Relaxed surfaces of N7Ti4Al3 (P3m1)

Miller indices refer to the conventional cell with roughly a = 3.0 Å, c = 17.4 Å. A slab's termination, or an adsorbate's site, needn't be the most stable one. Unless it was free, the lattice is the bulk crystal's, which may come from another functional.

A (01-13) slab (15 Al, 35 N and 20 Ti atoms), relaxed in r2SCAN with the first 28 atoms held:
70
Lattice="3.0322 0 0 -1.5161 19.2035 0 0 0 27.1123" pbc="T T F"
Ti 0 8.322 11.291
N 1.516 9.766 11.602
N 0 15.68 11.821
Ti 0 11.123 11.951
N 0 2.168 12.14
N 1.516 12.966 12.082
N 0 18.711 12.377
Ti 1.516 3.467 12.516
Al 0 13.997 12.578
N 0 4.979 12.795
Al 0 0.492 12.894
Ti 1.516 6.431 13.102
Al 0 17.026 13.135
N 0 7.91 13.396
Ti 1.516 9.4 13.686
N 0 10.843 13.996
N 1.516 16.757 14.215
Ti 1.516 12.2 14.346
N 1.516 3.246 14.535
N 0 14.044 14.476
N 0 0.585 14.772
Ti 0 4.544 14.91
Al 1.516 15.074 14.973
N 1.516 6.056 15.19
Al 1.516 1.569 15.289
Ti 0 7.509 15.496
Al 1.516 18.104 15.529
N 1.516 8.987 15.791
N 0 0.187 7.427
N 0 16.598 7.536
Ti 1.516 1.271 7.829
Al 1.516 17.567 7.889
N 0 2.955 8.095
Al 0 15.107 8.42
Ti 1.516 4.324 8.48
N 0 5.795 8.625
Ti 1.516 7.231 9.064
N 0 8.721 9.146
N 1.516 14.521 9.334
Ti 1.516 10.033 9.61
N 1.516 1.093 9.76
N 0 11.723 9.814
N 1.516 17.617 9.931
Al 1.516 12.794 10.094
Ti 0 2.394 10.166
N 1.516 3.908 10.41
Al 0 18.57 10.467
Ti 0 5.374 10.747
Al 1.516 15.953 10.726
N 1.516 6.842 11.021
Ti 0 10.475 16.029
N 1.516 11.93 16.372
N 0 17.865 16.595
Ti 0 13.371 16.792
N 1.516 15.129 16.856
N 0 4.403 17.126
Ti 1.516 5.782 17.163
N 1.516 1.666 17.262
Al 0 16.194 17.381
Al 0 2.665 17.455
N 0 7.179 17.625
Ti 1.516 8.63 17.728
Al 0 19.11 18.109
N 0 10.032 18.165
Ti 1.516 11.512 18.327
N 0 12.869 18.895
Ti 1.516 14.237 18.889
N 1.516 18.734 19.033
N 0 16.023 19.29
Al 1.516 17.097 19.731

A (01-14) slab (15 Al, 35 N and 20 Ti atoms), relaxed in r2SCAN with the first 28 atoms held:
70
Lattice="3.0322 0 0 0 20.4217 0 0 0 27.2599" pbc="T T F"
N 0 2.714 11.854
Ti 1.516 4.048 12.075
N 0 5.582 12.175
N 1.516 17.446 12.205
Ti 1.516 7.061 12.309
N 1.516 0.1 12.401
N 0 8.564 12.429
Ti 1.516 10.077 12.542
N 0 11.547 12.681
Al 0 1.138 12.799
N 0 14.782 12.782
Ti 1.516 12.935 12.869
Al 1.516 15.863 13.154
Al 1.516 18.937 13.352
N 1.516 4.065 14.106
Ti 0 5.398 14.327
N 1.516 6.933 14.427
N 0 18.797 14.456
Ti 0 8.411 14.561
N 0 1.451 14.653
N 1.516 9.914 14.681
Ti 0 11.428 14.794
N 1.516 12.898 14.933
N 1.516 16.132 15.034
Al 1.516 2.489 15.051
Ti 0 14.286 15.121
Al 0 17.214 15.406
Al 0 20.288 15.604
N 0 0.195 7.409
Ti 1.516 1.316 7.677
N 0 3.013 7.755
N 1.516 17.858 7.839
N 0 5.89 7.943
Ti 1.516 4.425 7.975
N 0 8.853 8.148
Al 0 18.856 8.083
Ti 1.516 7.332 8.226
Ti 1.516 10.144 8.432
Al 1.516 16.474 8.884
N 1.516 1.368 9.622
Ti 0 2.688 9.872
N 1.516 4.238 9.938
N 0 16.015 9.867
Ti 0 5.747 10.106
N 0 19.152 10.098
N 1.516 7.22 10.218
Ti 0 8.746 10.336
N 1.516 10.223 10.439
Al 1.516 20.153 10.532
Ti 0 11.672 10.579
N 1.516 13.312 10.716
Al 0 14.412 10.841
Al 0 17.592 11.086
Ti 1.516 6.879 16.421
N 0 5.518 16.534
N 0 8.342 16.711
Ti 1.516 9.787 16.657
N 1.516 20.12 16.687
N 1.516 2.85 16.923
N 0 11.249 16.931
Ti 1.516 12.775 16.93
Al 0 3.815 17.093
Ti 1.516 15.582 17.15
N 0 14.21 17.284
N 0 17.332 17.261
Al 1.516 18.491 17.776
Al 1.516 1.209 18.013
N 0 1.186 18.98
N 1.516 19.005 19.522
Al 0 19.949 19.676

A (01-12) slab (15 Al, 35 N and 20 Ti atoms), relaxed in r2SCAN with the first 28 atoms held:
70
Lattice="3.0322 0 0 0 18.2838 0 0 0 28.3759" pbc="T T F"
N 0 5.542 11.977
Al 0 11.684 11.962
N 0 16.384 12.381
N 1.516 0.769 12.494
Ti 1.516 6.981 12.459
Al 0 14.614 12.911
Ti 0 2.007 13.037
N 0 8.371 12.956
Al 1.516 17.292 13.022
N 1.516 3.469 13.512
Ti 1.516 9.671 13.48
N 0 11.481 13.851
N 1.516 14.206 13.948
Ti 0 4.869 14.006
N 1.516 6.296 14.492
Al 1.516 12.438 14.478
N 1.516 17.138 14.896
N 0 1.523 15.009
Ti 0 7.735 14.974
Al 1.516 15.369 15.427
N 1.516 9.126 15.471
Al 0 18.046 15.537
Ti 1.516 2.761 15.552
N 0 4.224 16.027
Ti 0 10.425 15.995
N 1.516 12.236 16.366
Ti 1.516 5.623 16.521
N 0 14.96 16.463
N 0 14.95 7.281
N 1.516 17.719 7.554
Al 1.516 15.845 7.766
Al 0 13.353 7.965
Ti 0 0.446 8.094
N 1.516 2.07 8.59
N 1.516 12.679 8.797
Ti 0 3.373 9.144
N 0 9.943 9.113
Al 1.516 10.866 9.337
N 1.516 4.804 9.468
N 1.516 15.637 9.802
N 0 0.016 9.995
Ti 0 6.148 10.082
N 1.516 7.596 10.417
Al 1.516 13.873 10.356
Al 0 16.488 10.466
Ti 1.516 1.231 10.563
Ti 0 8.932 10.704
N 0 2.714 11.006
N 1.516 10.708 11.424
N 0 13.457 11.396
Ti 1.516 4.132 11.528
N 0 7.05 17.008
Al 0 13.223 17.032
Ti 1.516 8.485 17.425
N 0 17.881 17.494
N 1.516 2.324 17.725
Al 1.516 0.55 17.831
Ti 0 3.682 17.946
N 0 9.86 17.926
Al 0 16.011 18.121
Ti 1.516 11.247 18.475
N 1.516 5.014 18.587
Ti 0 6.439 18.885
N 0 12.793 18.865
N 1.516 15.563 18.994
N 1.516 7.766 19.489
Ti 0 9.226 19.811
Al 1.516 13.958 19.795
N 1.516 10.534 20.52
Ti 0 11.843 20.691
